Relaxed point defects in BaTi4P6O24 (R-3)

Each is one defect in a periodic cell, named by the atoms that it adds and removes. Nearby atoms may have rearranged, and its site needn't be the most stable one. Unless it was free, the lattice is the bulk crystal's, which may come from another functional.

As in place of one O atom (AsBa3O71P18Ti12, charge +1), loosely relaxed in r2SCAN:
105
Lattice="0 4.7899 -7.7568 0 9.5798 7.7568 12.4445 7.1848 0" pbc="T T T"
Ti 8.266 9.658 -7.304
O 2.984 6.172 -6.991
O 7.106 8.568 -6.26
O 11.7 10.656 -5.601
O 1.552 4.768 -5.549
O 11.76 13.447 -5.515
O 3.618 5.699 -4.568
O 5.657 7.422 -4.624
O 3.18 8.387 -4.615
O 7.864 12.933 -4.548
Ti 0.032 4.772 -4.279
Ti 4.172 7.185 -3.534
Ti 8.287 14.424 -3.487
O 10.9 11.786 -3.261
O 0.956 3.528 -3.195
O 0.693 6.184 -3.217
O 5.112 10.776 -3.199
O 2.52 11.608 -3.241
O 2.642 7.4 -2.263
O 5.076 8.481 -2.283
O 6.694 14.276 -2.341
O 4.76 5.815 -2.187
O 9.165 13.17 -2.156
O 8.896 15.769 -2.19
P 1.253 2.665 -1.974
P 1.228 6.908 -1.992
P 1.743 11.913 -1.953
P 5.253 13.937 -1.951
P 5.897 4.838 -1.869
P 9.461 6.9 -1.874
P 5.348 9.947 -1.938
P 10.179 12.051 -1.934
P 9.375 17.19 -1.884
O 0.296 8.043 -1.629
O 2.685 2.886 -1.509
O 6.798 10.126 -1.488
O 1.054 10.633 -1.482
O 9.468 10.781 -1.48
O 8.684 8.137 -1.427
O 10.821 17.155 -1.394
O 0.286 2.982 -0.798
O 1.364 5.938 -0.78
O 4.405 10.325 -0.786
O 2.626 12.469 -0.829
O 11.174 12.493 -0.844
O 5.35 12.942 -0.79
O 8.47 17.711 -0.77
O 6.703 5.44 -0.718
Ti 8.307 9.708 -0.418
Ti 12.395 16.687 -0.434
Ba 0.051 0.079 -0.022
Ba 4.241 7.314 -0.016
Ba 8.014 14.34 0.012
Ti 0.292 4.698 0.155
Ti 4.101 11.922 0.417
O 1.536 8.923 0.64
O 11.342 15.343 0.722
O 5.765 16.155 0.713
O 4.2 3.913 0.805
O 7.116 8.683 0.828
O 9.847 9.256 0.813
O 7.992 11.326 0.755
O 12.11 18.137 0.865
O 1.799 4.099 1.141
O 7.911 6.404 1.483
O 2.923 10.846 1.454
O 5.603 11.461 1.488
O 3.775 13.484 1.459
O 9.779 18.742 1.514
O 11.343 11.1 1.572
P 3.146 4.352 1.817
P 2.282 9.515 1.841
P 7.053 11.658 1.93
P 3.01 14.726 1.904
P 6.517 16.805 1.889
P 7.154 7.639 1.953
P 10.675 9.705 2.002
P 11.108 14.579 2.019
P 11.238 18.781 1.951
O 3.367 5.838 2.123
O 3.352 8.495 2.231
O 9.617 14.307 2.159
O 5.703 7.28 2.29
O 7.304 13.112 2.324
O 7.618 15.814 2.26
As 12.158 12.561 2.59
O 1.375 9.725 3.044
O 7.318 10.775 3.146
O 11.647 15.331 3.242
O 9.907 9.978 3.277
O 11.392 18.058 3.289
Ti 4.092 7.148 3.49
Ti 8.221 14.451 3.564
Ti 12.389 16.761 4.241
O 4.52 8.611 4.59
O 9.277 13.232 4.592
O 6.717 14.256 4.611
O 8.842 15.907 4.61
O 0.988 10.785 5.44
O 0.682 8.182 5.485
O 10.916 16.868 5.573
O 5.357 13.036 6.239
O 4.537 10.413 6.266
O 9.509 15.459 7.022
Ti 4.227 11.956 7.302

As in place of one O atom (AsBa3O71P18Ti12, charge +3), loosely relaxed in r2SCAN:
105
Lattice="0 4.7899 -7.7568 0 9.5798 7.7568 12.4445 7.1848 0" pbc="T T T"
Ti 8.323 9.628 -7.319
O 2.808 6.098 -7.128
O 7.154 8.509 -6.325
O 7.971 11.132 -6.231
O 11.683 10.564 -5.586
O 11.745 13.365 -5.583
O 1.545 4.719 -5.531
O 3.57 5.897 -4.701
O 5.593 7.698 -4.601
O 2.885 8.514 -4.489
O 7.988 12.903 -4.534
Ti 12.438 11.919 -4.348
Ti 4.128 7.259 -3.537
Ti 8.278 14.44 -3.493
O 0.846 3.45 -3.256
O 0.708 6.158 -3.304
O 10.869 11.852 -3.284
O 2.607 11.616 -3.244
O 5.223 10.957 -3.125
O 4.993 5.943 -2.368
O 6.697 14.336 -2.368
O 4.855 8.629 -2.322
O 2.684 7.179 -2.172
O 8.943 15.754 -2.221
P 1.291 2.611 -2.088
O 9.095 13.158 -2.122
P 1.222 6.816 -2.043
P 1.81 11.903 -1.97
P 10.048 11.991 -2.014
P 5.975 4.88 -1.859
P 9.495 6.846 -1.875
P 5.302 10.032 -1.923
P 5.253 14.048 -1.935
P 9.454 17.168 -1.919
O 2.724 2.853 -1.726
O 0.361 7.997 -1.677
O 9.378 10.692 -1.649
O 1.125 10.596 -1.542
O 8.728 8.085 -1.428
O 6.752 9.993 -1.446
O 10.883 17.079 -1.38
O 1.199 5.773 -0.858
O 8.521 17.732 -0.854
O 0.423 3.022 -0.803
O 4.4 10.438 -0.756
O 11.014 12.346 -0.804
O 2.617 12.492 -0.809
O 5.342 13.059 -0.774
O 6.81 5.523 -0.748
Ti 0.067 9.479 -0.473
Ti 8.287 9.65 -0.449
Ba 0.064 14.241 -0.056
Ti 0.102 4.602 -0.016
Ba 4.411 7.321 -0.01
Ba 7.996 14.439 0.015
Ti 4.116 11.99 0.447
O 1.642 8.97 0.604
O 3.305 3.926 0.743
O 7.998 11.312 0.679
O 11.571 15.154 0.713
O 7.212 8.626 0.844
O 9.9 9.356 0.758
O 5.526 16.302 0.837
O 12.165 18.093 0.823
O 2.935 10.931 1.499
O 5.632 11.513 1.48
O 3.809 13.551 1.489
O 9.812 18.63 1.466
O 1.246 4.93 1.741
O 11.474 11.067 1.658
P 2.357 9.559 1.83
P 2.962 14.762 1.85
P 7.098 11.645 1.875
P 6.429 16.863 1.95
P 11.261 18.684 1.915
P 2.845 4.572 2.024
P 7.254 7.601 1.988
P 10.689 9.658 2
P 11.217 14.505 2.022
O 9.714 14.309 2.145
O 3.53 5.91 2.194
O 3.462 8.568 2.194
O 5.792 7.315 2.345
O 7.415 13.081 2.299
O 7.407 15.753 2.355
As 12.181 12.333 2.867
O 1.421 9.683 3.033
O 7.363 10.733 3.076
O 11.406 17.908 3.22
O 9.969 9.967 3.284
O 11.799 15.135 3.276
Ti 4.195 7.275 3.516
Ti 8.232 14.38 3.581
Ti 12.432 16.687 4.215
O 9.447 13.179 4.523
O 4.471 8.761 4.617
O 8.815 15.816 4.649
O 6.814 13.974 4.713
O 0.721 8.138 5.451
O 0.942 10.737 5.46
O 10.935 16.794 5.509
O 4.609 10.56 6.287
O 5.212 13.275 6.481
O 9.597 15.438 7.049
Ti 4.102 12.013 7.334

As in place of one O atom (AsBa3O71P18Ti12, atomic moments summing to 0.5 μB), loosely relaxed in r2SCAN:
105
Lattice="0 4.7899 -7.7568 0 9.5798 7.7568 12.4445 7.1848 0" pbc="T T T"
Ti 8.32 9.625 -7.296
O 3.008 6.177 -6.983
O 7.933 11.17 -6.27
O 7.147 8.543 -6.246
O 11.704 10.757 -5.726
O 1.562 4.823 -5.532
O 11.662 13.331 -5.516
O 3.668 5.673 -4.56
O 5.725 7.383 -4.579
O 3.226 8.337 -4.612
O 7.737 12.945 -4.573
Ti 0.007 4.784 -4.289
Ti 4.191 7.157 -3.515
Ti 8.288 14.4 -3.516
O 1.056 3.602 -3.228
O 0.556 6.23 -3.219
O 5.079 10.731 -3.197
O 10.918 11.649 -3.221
O 2.566 11.72 -3.185
O 2.611 7.246 -2.271
O 6.747 14.32 -2.251
O 4.831 5.795 -2.177
O 4.999 8.463 -2.228
O 9.112 13.052 -2.25
O 9.022 15.701 -2.19
P 1.317 2.736 -2
P 1.166 6.849 -1.966
P 5.969 4.812 -1.883
P 9.465 6.884 -1.859
P 5.295 9.934 -1.915
P 1.719 11.99 -1.933
P 10.134 11.959 -1.943
P 5.296 13.949 -1.936
P 9.424 17.148 -1.888
O 0.328 8.055 -1.582
O 2.752 2.924 -1.518
O 8.576 8.059 -1.453
O 6.742 10.103 -1.465
O 1.082 10.683 -1.48
O 9.434 10.692 -1.461
O 10.882 17.221 -1.449
O 0.345 3.033 -0.848
O 1.234 5.854 -0.787
O 4.344 10.355 -0.784
O 11.05 12.488 -0.82
O 2.57 12.562 -0.785
O 5.335 12.934 -0.788
O 8.526 17.637 -0.751
O 6.792 5.401 -0.737
Ti 8.252 9.615 -0.404
Ti 12.41 16.729 -0.441
Ba 0.156 0.193 -0.037
Ba 4.136 7.204 0.005
Ba 8.207 14.298 0.005
Ti 0.09 4.674 0.296
Ti 4.082 11.932 0.424
O 1.548 8.913 0.637
O 11.211 15.569 0.693
O 5.768 16.158 0.745
O 4.125 3.946 0.781
O 6.993 8.602 0.785
O 9.706 9.022 0.806
O 7.981 11.222 0.792
O 12.17 18.162 0.899
O 1.708 4.06 1.243
O 11.297 10.845 1.374
O 2.898 10.852 1.475
O 5.594 11.476 1.491
O 3.763 13.479 1.472
O 9.827 18.725 1.541
P 3.08 4.329 1.836
P 7.095 7.577 1.923
P 2.279 9.504 1.852
P 10.606 9.596 1.906
P 7.048 11.638 1.941
P 3.025 14.736 1.917
P 6.559 16.776 1.91
P 11.295 18.861 1.944
P 11.142 14.822 2.034
O 3.302 5.812 2.183
O 3.379 8.507 2.231
O 9.735 14.21 2.173
O 7.676 15.781 2.237
O 5.666 7.137 2.252
O 7.355 13.098 2.276
As 0.174 6.028 2.452
O 1.349 9.654 3.042
O 9.826 9.922 3.18
O 7.266 10.805 3.205
O 11.311 15.778 3.23
O 11.521 18.329 3.36
Ti 4.093 7.147 3.502
Ti 8.295 14.411 3.542
Ti 12.349 16.888 4.261
O 4.655 8.612 4.553
O 9.26 13.167 4.584
O 6.76 14.226 4.581
O 8.905 15.848 4.615
O 1.062 10.852 5.396
O 0.635 8.221 5.462
O 10.892 16.976 5.632
O 4.532 10.405 6.262
O 5.421 13.018 6.257
O 9.548 15.433 7.027
Ti 4.256 11.963 7.306

As in place of one O atom (AsBa3O71P18Ti12, charge +2, atomic moments summing to 0.6 μB), loosely relaxed in r2SCAN:
105
Lattice="0 4.7899 -7.7568 0 9.5798 7.7568 12.4445 7.1848 0" pbc="T T T"
Ti 8.278 9.656 -7.311
O 2.909 6.191 -7.035
O 7.095 8.58 -6.271
O 7.948 11.186 -6.266
O 1.542 4.761 -5.571
O 11.689 10.598 -5.593
O 11.746 13.405 -5.55
O 3.593 5.761 -4.614
O 5.664 7.476 -4.585
O 3.122 8.427 -4.592
O 7.912 12.924 -4.539
Ti 0.025 4.749 -4.326
Ti 4.156 7.204 -3.535
Ti 8.278 14.434 -3.487
O 0.983 3.467 -3.306
O 0.707 6.159 -3.268
O 5.125 10.833 -3.168
O 2.544 11.633 -3.24
O 10.942 11.785 -3.223
O 4.992 8.524 -2.286
O 6.699 14.292 -2.349
O 4.822 5.839 -2.238
O 2.646 7.303 -2.216
O 9.16 13.164 -2.165
O 8.9 15.772 -2.204
P 1.322 2.639 -2.089
P 1.211 6.856 -2.019
P 1.763 11.912 -1.957
P 10.128 12.014 -1.951
P 5.934 4.854 -1.868
P 9.477 6.89 -1.871
P 5.312 9.974 -1.925
P 5.256 13.965 -1.942
P 9.394 17.185 -1.883
O 0.303 8.01 -1.662
O 2.732 2.87 -1.621
O 9.409 10.739 -1.565
O 6.766 10.088 -1.469
O 1.065 10.616 -1.526
O 8.693 8.117 -1.414
O 10.828 17.103 -1.357
O 0.368 3.058 -0.886
O 1.255 5.841 -0.823
O 4.388 10.36 -0.762
O 11.068 12.409 -0.768
O 2.612 12.468 -0.811
O 5.356 12.96 -0.791
O 8.469 17.723 -0.796
O 6.739 5.483 -0.727
Ti 0.013 9.483 -0.451
Ti 8.276 9.691 -0.433
Ba 4.302 7.297 -0.006
Ba 0.049 14.345 -0.031
Ba 8.008 14.361 0.007
Ti 0.203 4.597 0.066
Ti 4.103 11.949 0.436
O 1.624 8.964 0.59
O 3.91 3.948 0.748
O 7.984 11.335 0.721
O 7.153 8.676 0.845
O 9.886 9.343 0.777
O 11.539 15.208 0.76
O 5.69 16.206 0.769
O 12.126 18.096 0.847
O 1.553 4.398 1.386
O 3.786 13.536 1.435
O 2.919 10.906 1.504
O 5.609 11.493 1.498
O 9.785 18.688 1.487
O 11.445 11.106 1.663
P 2.322 9.54 1.83
P 3.022 4.445 1.882
P 7.069 11.664 1.912
P 2.987 14.759 1.87
P 6.502 16.831 1.919
P 11.238 18.723 1.931
P 7.194 7.629 1.969
P 10.688 9.695 2.004
O 9.659 14.331 2.13
P 11.171 14.516 2.05
O 3.41 5.894 2.164
O 3.414 8.546 2.216
O 5.744 7.283 2.314
O 7.352 13.109 2.321
O 7.59 15.814 2.267
O 1.368 9.672 3.016
As 11.906 12.426 3.012
O 7.343 10.764 3.117
O 9.94 9.981 3.282
O 11.69 15.19 3.323
O 11.383 17.965 3.251
Ti 4.123 7.197 3.498
Ti 8.244 14.45 3.56
Ti 12.4 16.715 4.226
O 4.509 8.665 4.598
O 9.344 13.233 4.587
O 6.768 14.191 4.633
O 8.848 15.896 4.615
O 0.979 10.761 5.441
O 0.69 8.173 5.491
O 10.927 16.864 5.56
O 4.563 10.442 6.296
O 5.36 13.087 6.313
O 9.547 15.449 7.025
Ti 4.214 11.979 7.317

Rb in place of one Ba atom (Ba2O72P18RbTi12, charge +1), loosely relaxed in r2SCAN:
105
Lattice="0 4.7899 -7.7568 0 9.5798 7.7568 12.4445 7.1848 0" pbc="T T T"
Ti 8.16 9.521 -7.393
O 2.945 6.086 -6.953
O 7.005 8.491 -6.29
O 7.926 11.076 -6.327
O 11.889 13.464 -5.799
O 1.539 4.65 -5.491
O 11.248 12.172 -5.429
O 5.651 7.312 -4.599
O 3.128 8.384 -4.598
O 7.898 12.873 -4.639
O 3.543 5.679 -4.53
O 10.051 14.563 -4.463
Ti 0.181 4.931 -4.12
Ti 4.128 7.166 -3.542
Ti 8.378 14.303 -3.518
O 0.609 6.508 -3.292
O 2.666 11.519 -3.254
O 5.212 10.765 -3.229
O 1.187 3.729 -3.097
O 11.174 11.672 -2.967
O 5.035 8.469 -2.324
O 9.104 12.946 -2.298
O 6.781 14.327 -2.33
O 4.747 5.804 -2.198
O 2.615 7.416 -2.176
O 9.108 15.614 -2.209
P 5.396 9.916 -1.979
P 1.962 12.034 -2.022
P 1.153 2.833 -1.857
P 5.83 4.76 -1.916
P 9.479 6.735 -1.888
P 1.18 6.984 -1.943
P 10.175 11.939 -1.866
P 5.351 13.94 -1.929
P 9.378 17.088 -1.903
O 6.865 10.004 -1.571
O 0.281 8.146 -1.516
O 9.517 10.618 -1.498
O 1.049 10.878 -1.538
O 4.551 15.155 -1.488
O 2.588 2.703 -1.395
O 8.748 7.985 -1.413
O 10.816 17.226 -1.375
O 1.17 5.915 -0.858
O 2.834 12.463 -0.861
O 6.676 5.333 -0.762
O 4.511 10.322 -0.793
O 5.488 12.951 -0.756
O 8.377 17.51 -0.826
O 0.27 3.394 -0.738
Ti 0.064 9.734 -0.56
O 10.849 12.575 -0.638
Ti 8.331 9.579 -0.473
Ba 4.257 7.345 -0.022
Rb 0.012 13.835 0.044
Ba 8.212 14.203 -0.018
Ti 0.03 4.931 0.405
Ti 4.222 11.92 0.443
O 7.105 8.564 0.733
O 1.459 9.071 0.668
O 8.004 11.265 0.663
O 5.672 16.09 0.739
O 3.883 3.869 0.754
O 9.748 9.211 0.843
O 12.094 18.289 0.818
O 11.063 16.163 1.22
O 12.078 13.841 1.319
O 3.009 10.851 1.43
O 9.649 18.325 1.389
O 1.55 4.513 1.457
O 5.674 11.411 1.548
O 3.814 13.442 1.515
O 11.361 11.042 1.586
P 10.984 17.746 1.705
P 3.02 4.426 1.88
P 7.197 7.55 1.879
P 2.274 9.591 1.879
P 10.657 9.75 1.911
P 7.153 11.585 1.894
P 2.977 14.65 1.937
P 6.476 16.704 1.885
P 11.222 14.78 2.122
O 3.524 5.843 2.156
O 5.739 7.237 2.24
O 7.613 15.725 2.203
O 3.277 8.497 2.254
O 7.429 13.045 2.273
O 9.802 14.283 2.253
O 1.384 9.922 3.064
O 7.497 10.718 3.099
O 11.266 17.817 3.178
O 11.846 15.202 3.415
Ti 4.207 7.153 3.46
Ti 8.219 14.362 3.547
Ti 0.013 9.634 4.377
O 4.651 8.576 4.598
O 9.223 13.12 4.577
O 6.673 14.166 4.572
O 8.821 15.819 4.576
O 1.078 8.421 5.373
O 0.584 11.056 5.493
O 10.939 16.634 5.563
O 5.242 13 6.235
O 9.447 15.241 6.958
Ti 4.139 11.871 7.347

Rb in place of one Ba atom (Ba2O72P18RbTi12, charge +2, atomic moments summing to 0.9 μB), loosely relaxed in r2SCAN:
105
Lattice="0 4.7899 -7.7568 0 9.5798 7.7568 12.4445 7.1848 0" pbc="T T T"
Ti 8.128 9.524 -7.377
O 2.964 6.057 -6.927
O 6.987 8.487 -6.263
O 7.897 11.076 -6.314
O 11.829 13.593 -5.665
O 1.503 4.616 -5.516
O 11.262 12.399 -5.378
O 7.953 12.904 -4.67
O 5.651 7.234 -4.608
O 3.153 8.37 -4.602
O 3.478 5.643 -4.489
Ti 0.363 4.844 -4.013
Ti 4.144 7.154 -3.543
Ti 8.325 14.339 -3.514
O 5.201 10.759 -3.252
O 2.649 11.523 -3.265
O 0.68 6.428 -3.217
O 11.156 11.608 -3.157
O 1.28 3.697 -2.993
O 9.191 12.982 -2.37
O 5.092 8.452 -2.344
O 6.789 14.247 -2.323
O 4.725 5.794 -2.192
O 2.648 7.495 -2.172
O 9.06 15.619 -2.189
P 5.392 9.914 -2.004
P 10.23 11.944 -1.967
P 1.949 12.035 -2.031
P 5.812 4.75 -1.911
P 9.453 6.738 -1.898
P 1.243 7.019 -1.893
P 5.343 13.899 -1.922
P 9.354 17.091 -1.892
P 1.185 2.75 -1.765
O 6.86 10.053 -1.582
O 8.755 8.024 -1.454
O 0.275 8.13 -1.522
O 9.551 10.66 -1.532
O 1.029 10.882 -1.549
O 4.593 15.134 -1.469
O 2.616 2.574 -1.361
O 10.797 17.208 -1.372
O 2.821 12.449 -0.865
O 6.648 5.329 -0.752
O 1.301 5.957 -0.799
O 4.498 10.295 -0.817
O 11.02 12.578 -0.816
O 5.478 12.908 -0.756
O 8.363 17.527 -0.813
O 0.328 3.373 -0.676
Ti 0.051 9.742 -0.568
Ti 8.324 9.603 -0.524
Ba 4.295 7.351 -0.007
Ba 8.226 14.165 -0.006
Rb 12.345 20.953 0.056
Ti 0.097 4.991 0.391
Ti 4.2 11.886 0.425
O 3.876 3.844 0.746
O 7.154 8.575 0.706
O 1.412 9.068 0.677
O 8.037 11.242 0.705
O 5.715 16.059 0.732
O 9.812 9.24 0.777
O 12.056 18.271 0.825
O 11 16.153 1.238
O 12.057 13.868 1.269
O 2.999 10.817 1.412
O 9.627 18.35 1.4
O 1.559 4.53 1.488
O 11.314 11.184 1.531
O 5.67 11.387 1.497
O 3.796 13.4 1.548
P 10.941 17.729 1.719
P 3.042 4.416 1.882
P 7.211 7.579 1.873
P 2.246 9.574 1.882
P 10.559 9.941 1.861
P 7.129 11.582 1.894
P 6.503 16.679 1.887
P 2.983 14.62 1.95
O 3.567 5.827 2.146
P 11.205 14.768 2.123
O 7.656 15.72 2.189
O 5.75 7.327 2.255
O 3.237 8.469 2.252
O 7.399 13.043 2.265
O 9.8 14.238 2.27
O 1.37 9.932 3.071
O 7.401 10.73 3.131
O 9.961 9.968 3.229
O 11.243 17.809 3.187
Ti 4.195 7.157 3.445
O 11.864 15.186 3.399
Ti 8.202 14.349 3.551
Ti 12.431 16.804 4.365
O 4.63 8.569 4.603
O 9.203 13.116 4.585
O 6.657 14.163 4.578
O 8.79 15.813 4.578
O 1.061 8.43 5.39
O 0.538 11.045 5.519
O 10.92 16.604 5.552
O 5.235 12.985 6.235
O 9.408 15.277 6.978
Ti 4.19 11.84 7.371

Rb in place of one Ba atom (Ba5O144P36RbTi24, charge -1), relaxed in r2SCAN:
210
Lattice="4.1482 11.9747 -7.7568 12.4445 2.3949 7.7568 12.4445 -2.3949 -7.7568" pbc="T T T"
O 15.806 8.237 -13.237
O 18.152 9.576 -13.241
O 15.577 5.97 -12.319
O 11.886 10.536 -12.343
O 20.229 10.51 -12.318
Ti 16.596 9.581 -12.054
O 17.576 8.37 -10.95
O 15.06 9.333 -10.945
O 15.059 4.853 -9.979
O 17.408 6.093 -9.989
O 13.167 10.622 -9.995
O 21.456 10.62 -9.977
P 13.616 4.44 -9.672
P 9.477 7.545 -9.673
P 17.758 7.556 -9.684
P 14.256 9.587 -9.684
P 22.536 9.579 -9.671
O 12.793 5.651 -9.245
O 10.937 7.661 -9.245
O 19.218 7.654 -9.237
O 13.611 8.277 -9.232
O 21.898 8.257 -9.249
O 12.7 0.872 -8.568
O 6.847 10.125 -8.567
O 26.085 10.566 -8.567
O 10.935 2.987 -8.521
O 13.688 3.43 -8.524
O 8.565 7.983 -8.524
O 16.845 7.999 -8.532
O 23.375 10.141 -8.521
O 15.093 10.162 -8.531
O 9.56 10.595 -8.518
O 17.845 10.6 -8.527
Ti 12.448 7.196 -8.191
Ti 20.732 7.189 -8.195
Rb 12.44 -2.381 -7.758
Ba 16.597 4.796 -7.755
Ba 12.451 11.958 -7.755
Ti 12.448 2.39 -7.334
Ti 8.287 9.585 -7.334
Ti 16.594 9.591 -7.336
Ti 24.899 9.585 -7.334
O 16.349 1.612 -6.999
O 11.201 6.173 -6.989
O 19.49 6.173 -6.987
O 13.946 6.618 -6.988
O 22.239 6.62 -6.992
O 12.182 8.775 -6.983
O 20.484 8.766 -6.99
O 11.287 1.31 -6.284
O 13.967 1.924 -6.284
O 12.101 3.945 -6.272
O 20.402 3.954 -6.277
O 7.121 8.505 -6.284
O 15.423 8.512 -6.279
O 23.72 8.513 -6.274
O 9.802 9.103 -6.269
O 18.108 9.108 -6.278
O 26.414 9.119 -6.286
O 7.933 11.133 -6.287
O 16.242 11.134 -6.28
O 24.547 11.14 -6.286
P 15.426 2.038 -5.852
P 6.492 7.184 -5.852
P 23.088 7.193 -5.85
P 23.716 12.344 -5.855
P 10.625 0.012 -5.829
P 11.274 5.152 -5.848
P 19.568 5.155 -5.846
P 14.794 7.192 -5.848
P 11.259 9.222 -5.842
P 19.566 9.22 -5.849
P 27.87 9.204 -5.834
P 15.421 12.346 -5.836
P 7.135 12.354 -5.834
O 11.666 -1.035 -5.469
O 7.464 3.5 -5.528
O 15.769 3.495 -5.527
O 9.834 4.731 -5.533
O 18.131 4.726 -5.533
O 7.583 6.159 -5.527
O 15.879 6.158 -5.533
O 24.171 6.157 -5.535
O 11.613 10.678 -5.529
O 19.929 10.676 -5.545
O 13.98 11.915 -5.53
O 22.282 11.915 -5.531
O 9.818 0.306 -4.561
O 18.148 0.25 -4.571
O 7.297 1.228 -4.564
O 15.625 1.212 -4.584
O 3.588 5.717 -4.569
O 11.877 5.736 -4.571
O 20.173 5.736 -4.571
O 5.677 7.425 -4.584
O 13.985 7.427 -4.574
O 22.279 7.426 -4.575
O 11.464 8.405 -4.567
O 19.763 8.407 -4.571
O 16.029 12.922 -4.571
Ti 8.298 4.792 -4.246
Ti 16.594 4.792 -4.247
Ti 24.898 4.796 -4.246
Ti 12.441 11.982 -4.245
Ti 20.743 11.971 -4.245
Ti 8.293 0.011 -3.516
Ti 16.6 0 -3.517
Ti 4.141 7.185 -3.516
Ti 12.444 7.19 -3.516
Ti 20.741 7.19 -3.515
O 13.006 -0.942 -3.187
O 9.274 3.573 -3.191
O 17.571 3.576 -3.194
O 6.76 4.56 -3.186
O 15.053 4.557 -3.188
O 23.362 4.551 -3.178
O 8.867 6.245 -3.19
O 17.161 6.245 -3.192
O 25.449 6.265 -3.192
O 13.418 10.772 -3.179
O 21.732 10.754 -3.193
O 10.894 11.731 -3.19
O 19.212 11.691 -3.204
O 17.357 13.016 -2.28
O 6.757 0.064 -2.228
O 15.059 0.066 -2.234
O 9.107 1.306 -2.214
O 17.426 1.304 -2.23
O 4.866 5.825 -2.225
O 13.158 5.826 -2.23
O 21.459 5.825 -2.237
O 19.205 7.247 -2.228
O 10.908 7.257 -2.229
O 13.27 8.488 -2.236
O 21.571 8.482 -2.23
P 5.322 -0.363 -1.906
P 13.618 -0.364 -1.925
P 21.901 -0.366 -1.928
P 1.174 2.778 -1.932
P 9.471 2.762 -1.912
P 17.775 2.761 -1.918
P 5.951 4.791 -1.91
P 14.243 4.791 -1.914
P 22.547 4.796 -1.91
P 9.472 6.827 -1.915
P 17.764 6.827 -1.915
P 13.616 9.945 -1.911
P 18.407 11.974 -1.932
O 4.493 0.843 -1.476
O 12.798 0.848 -1.481
O 21.097 0.852 -1.476
O 2.63 2.865 -1.479
O 10.93 2.873 -1.483
O 19.232 2.884 -1.489
O 5.322 3.469 -1.487
O 13.614 3.471 -1.485
O 21.913 3.479 -1.476
O 8.637 8.029 -1.484
O 16.938 8.035 -1.49
O 15.074 10.056 -1.48
O 17.754 10.668 -1.482
O 8.554 3.219 -0.772
O 16.851 3.207 -0.778
O 6.8 5.365 -0.769
O 15.091 5.365 -0.773
O 9.549 5.81 -0.773
O 17.835 5.807 -0.773
O 12.693 10.372 -0.764
Ti 4.143 2.397 -0.429
Ti 12.445 2.391 -0.426
Ti 20.746 2.398 -0.427
Ti 16.593 9.59 -0.43
Ba 16.587 0.019 -0.007
Ba 12.443 7.189 -0.008
Ba 20.741 7.185 -0.003
Ti 8.308 4.793 0.434
Ti 16.587 4.785 0.431
O 2.955 1.422 0.805
O 11.196 1.384 0.768
O 19.475 1.386 0.757
O 5.666 1.842 0.76
O 13.946 1.82 0.768
O 22.188 1.858 0.804
O 12.195 3.985 0.767
O 20.471 3.998 0.769
O 15.352 8.553 0.761
O 18.106 8.992 0.758
O 16.343 11.108 0.802
O 7.142 3.725 1.488
O 15.423 3.707 1.473
O 9.822 4.328 1.475
O 18.098 4.321 1.484
O 16.245 6.331 1.483
P 6.505 2.403 1.91
P 14.782 2.393 1.922
P 11.283 4.427 1.92
P 19.557 4.436 1.915
P 15.422 7.543 1.91
O 7.586 1.362 2.214
O 15.877 1.362 2.23
O 11.632 5.89 2.225
O 13.979 7.131 2.215
O 13.979 2.639 3.185
O 11.467 3.613 3.186
Ti 12.441 2.4 4.293
O 17.153 1.446 4.58
O 8.812 1.473 4.556
O 13.466 6.013 4.554
O 10.883 2.421 5.479
O 13.24 3.744 5.471
